Relaxed structures from a DFT study of SiH3OC(CH3)(CHC(CH3)(O)) adsorbed on Pt(111)

They can include metastable forms and reference structures, such as a clean host or a free molecule. Learned potentials proposed many of the starting structures, and made any amorphous part.

A slab (C5H10O2Pt76Si), relaxed in rev-vdW-DF2 with the first 38 atoms held:
94
Lattice="12.1874 0 0 -6.0937 10.5546 0 0 0 27.5" pbc="T T F"
Pt 0 0 6
Pt 4.811 0.555 6
Pt 9.622 1.111 6
Pt 2.245 1.667 6
Pt 7.056 2.222 6
Pt -0.321 2.777 6
Pt 4.49 3.333 6
Pt 9.301 3.889 6
Pt 1.924 4.444 6
Pt 6.735 5 6
Pt -0.641 5.555 6
Pt 4.169 6.111 6
Pt -3.207 6.666 6
Pt 1.604 7.222 6
Pt 6.414 7.777 6
Pt -0.962 8.333 6
Pt 3.849 8.888 6
Pt -3.528 9.444 6
Pt 1.283 9.999 6
Pt 3.207 0.37 8.283
Pt 8.018 0.926 8.283
Pt 0.641 1.481 8.283
Pt 5.452 2.037 8.283
Pt 10.263 2.592 8.283
Pt 2.886 3.148 8.283
Pt 7.697 3.703 8.283
Pt 0.321 4.259 8.283
Pt 5.132 4.814 8.283
Pt -2.245 5.37 8.283
Pt 2.566 5.925 8.283
Pt 7.377 6.481 8.283
Pt 0 7.036 8.283
Pt 4.811 7.592 8.283
Pt -2.566 8.147 8.283
Pt 2.245 8.703 8.283
Pt -5.132 9.258 8.283
Pt -0.321 9.814 8.283
Pt 4.49 10.369 8.283
Pt 1.61 0.184 10.533
Pt 6.416 0.735 10.537
Pt 11.224 1.297 10.532
Pt 3.849 1.843 10.543
Pt 8.657 2.407 10.534
Pt 1.28 2.961 10.539
Pt 6.095 3.512 10.527
Pt -1.276 4.079 10.538
Pt 3.53 4.614 10.526
Pt 8.35 5.191 10.549
Pt 3.207 7.402 10.536
Pt -1.915 9.624 10.538
Pt 2.891 10.188 10.525
Pt 0.971 5.75 10.552
Pt 5.788 6.314 10.559
Pt -1.619 6.857 10.573
Pt -4.174 7.954 10.606
Pt 0.654 8.505 10.556
Pt 5.481 9.054 10.569
Pt 0.017 0.051 12.815
Pt 4.835 0.572 12.844
Pt 9.635 1.128 12.835
Pt 2.261 1.683 12.844
Pt 7.068 2.227 12.84
Pt -0.308 2.797 12.841
Pt 4.497 3.329 12.841
Pt 9.317 3.875 12.816
Pt 1.936 4.438 12.837
Pt 6.728 4.969 12.794
Pt -0.608 5.554 12.835
Pt 4.167 6.077 12.787
Pt -0.932 8.367 12.847
Pt 3.837 8.933 12.783
Pt -3.499 9.498 12.826
Pt 1.293 10.029 12.839
Pt -3.15 6.683 12.901
Pt 1.627 7.239 12.908
Pt 6.387 7.8 13.009
H 2.117 7.407 14.781
O -3.489 6.299 15.069
C 6.775 7.669 15.17
H -4.748 8.543 15.244
C 7.52 6.426 15.481
C 5.431 7.935 15.552
H 3.968 9.53 15.596
H 5.663 10.075 15.573
O 4.604 6.916 15.759
H 6.175 4.816 15.862
Si 2.914 6.82 15.978
C 4.984 9.301 15.955
H 2.688 5.37 16.163
C 6.971 5.367 16.39
H 7.774 4.67 16.653
H 4.973 9.34 17.061
H 2.592 7.604 17.208
H 6.517 5.806 17.291

A slab (C5H10O2Pt76Si), relaxed in rev-vdW-DF2 with the first 38 atoms held:
94
Lattice="12.1874 0 0 -6.0937 10.5546 0 0 0 27.5" pbc="T T F"
Pt 0 0 6
Pt 4.811 0.555 6
Pt 9.622 1.111 6
Pt 2.245 1.667 6
Pt 7.056 2.222 6
Pt -0.321 2.777 6
Pt 4.49 3.333 6
Pt 9.301 3.889 6
Pt 1.924 4.444 6
Pt 6.735 5 6
Pt -0.641 5.555 6
Pt 4.169 6.111 6
Pt -3.207 6.666 6
Pt 1.604 7.222 6
Pt 6.414 7.777 6
Pt -0.962 8.333 6
Pt 3.849 8.888 6
Pt -3.528 9.444 6
Pt 1.283 9.999 6
Pt 3.207 0.37 8.283
Pt 8.018 0.926 8.283
Pt 0.641 1.481 8.283
Pt 5.452 2.037 8.283
Pt 10.263 2.592 8.283
Pt 2.886 3.148 8.283
Pt 7.697 3.703 8.283
Pt 0.321 4.259 8.283
Pt 5.132 4.814 8.283
Pt -2.245 5.37 8.283
Pt 2.566 5.925 8.283
Pt 7.377 6.481 8.283
Pt 0 7.036 8.283
Pt 4.811 7.592 8.283
Pt -2.566 8.147 8.283
Pt 2.245 8.703 8.283
Pt -5.132 9.258 8.283
Pt -0.321 9.814 8.283
Pt 4.49 10.369 8.283
Pt 1.615 0.171 10.538
Pt 11.229 1.303 10.518
Pt 3.853 1.843 10.535
Pt 8.654 2.405 10.529
Pt 1.282 2.957 10.539
Pt 6.085 3.509 10.533
Pt -1.286 4.074 10.543
Pt 3.52 4.619 10.534
Pt 8.335 5.183 10.537
Pt 0.964 5.739 10.532
Pt 5.769 6.283 10.524
Pt -1.597 6.848 10.539
Pt -4.162 7.965 10.534
Pt 6.428 0.72 10.56
Pt 3.215 7.417 10.575
Pt 0.647 8.53 10.571
Pt 5.43 9.072 10.569
Pt -1.931 9.621 10.567
Pt 2.896 10.161 10.594
Pt 0.015 0.046 12.791
Pt 4.791 0.571 12.837
Pt 9.639 1.164 12.796
Pt 2.253 1.686 12.832
Pt 7.061 2.247 12.821
Pt -0.31 2.793 12.843
Pt 4.493 3.324 12.841
Pt 9.304 3.901 12.841
Pt 1.923 4.443 12.841
Pt 6.739 4.994 12.833
Pt -0.645 5.553 12.841
Pt 4.171 6.072 12.814
Pt -3.201 6.653 12.832
Pt 1.592 7.184 12.828
Pt 6.438 7.752 12.781
Pt -0.982 8.312 12.848
Pt -3.54 9.442 12.914
Pt 1.241 9.99 12.9
Pt 3.885 8.888 13.004
H -4.029 9.252 14.802
O 1.567 10.34 15.07
H 2.837 8.09 15.231
C 3.493 8.971 15.172
C 2.738 10.203 15.498
H 4.623 6.572 15.565
H 6.314 7.13 15.591
C 4.838 8.714 15.552
O 5.658 9.737 15.756
H 10.145 1.276 15.905
C 5.297 7.35 15.949
Si -4.839 9.844 15.983
H 1.472 0.744 16.152
C 9.368 0.695 16.429
H 8.553 1.369 16.716
H 5.307 7.306 17.056
H -4.524 9.078 17.226
H 9.841 0.246 17.315

A slab (C5H10O2Pt76Si), relaxed in rev-vdW-DF2 with the first 38 atoms held:
94
Lattice="12.1874 0 0 -6.0937 10.5546 0 0 0 27.5" pbc="T T F"
Pt 0 0 6
Pt 4.811 0.555 6
Pt 9.622 1.111 6
Pt 2.245 1.667 6
Pt 7.056 2.222 6
Pt -0.321 2.777 6
Pt 4.49 3.333 6
Pt 9.301 3.889 6
Pt 1.924 4.444 6
Pt 6.735 5 6
Pt -0.641 5.555 6
Pt 4.169 6.111 6
Pt -3.207 6.666 6
Pt 1.604 7.222 6
Pt 6.414 7.777 6
Pt -0.962 8.333 6
Pt 3.849 8.888 6
Pt -3.528 9.444 6
Pt 1.283 9.999 6
Pt 3.207 0.37 8.283
Pt 8.018 0.926 8.283
Pt 0.641 1.481 8.283
Pt 5.452 2.037 8.283
Pt 10.263 2.592 8.283
Pt 2.886 3.148 8.283
Pt 7.697 3.703 8.283
Pt 0.321 4.259 8.283
Pt 5.132 4.814 8.283
Pt -2.245 5.37 8.283
Pt 2.566 5.925 8.283
Pt 7.377 6.481 8.283
Pt 0 7.036 8.283
Pt 4.811 7.592 8.283
Pt -2.566 8.147 8.283
Pt 2.245 8.703 8.283
Pt -5.132 9.258 8.283
Pt -0.321 9.814 8.283
Pt 4.49 10.369 8.283
Pt 1.602 0.187 10.542
Pt 6.413 0.741 10.545
Pt 11.222 1.293 10.534
Pt 3.85 1.854 10.542
Pt 8.662 2.404 10.538
Pt 1.284 2.963 10.537
Pt 6.098 3.518 10.543
Pt 3.536 4.633 10.533
Pt 8.339 5.184 10.542
Pt 5.78 6.297 10.543
Pt 3.214 7.405 10.537
Pt -4.164 7.964 10.538
Pt 0.644 8.522 10.54
Pt 5.455 9.073 10.542
Pt -1.927 9.629 10.535
Pt 2.886 10.182 10.544
Pt -1.278 4.084 10.564
Pt 0.954 5.743 10.563
Pt -1.589 6.835 10.582
Pt 0.004 0.007 12.84
Pt 4.813 0.579 12.841
Pt 9.625 1.123 12.839
Pt 2.252 1.675 12.839
Pt 7.056 2.235 12.839
Pt -0.311 2.761 12.813
Pt 4.501 3.344 12.841
Pt 9.285 3.887 12.828
Pt 1.957 4.445 12.809
Pt 6.732 5.013 12.844
Pt 4.177 6.125 12.84
Pt -3.239 6.689 12.831
Pt 1.627 7.255 12.821
Pt 6.413 7.795 12.84
Pt -0.957 8.387 12.825
Pt 3.859 8.903 12.839
Pt -3.526 9.461 12.839
Pt 1.292 10.021 12.845
Pt -0.659 5.589 12.926
O -0.347 5.294 15.02
H -1.115 7.922 15.341
H -2.494 6.833 15.487
H 1.896 4.324 15.574
H 0.655 3.15 15.954
C -0.621 5.978 16.047
C -1.557 7.137 15.99
C 1.465 3.743 16.409
H 2.229 3.077 16.828
H -1.774 7.561 16.978
C -0.003 5.635 17.298
C 0.938 4.647 17.465
H -0.302 6.234 18.16
O 1.486 4.421 18.675
H 1.571 6.68 19.958
Si 1.215 5.244 20.121
H -0.213 5.112 20.518
H 2.109 4.564 21.086
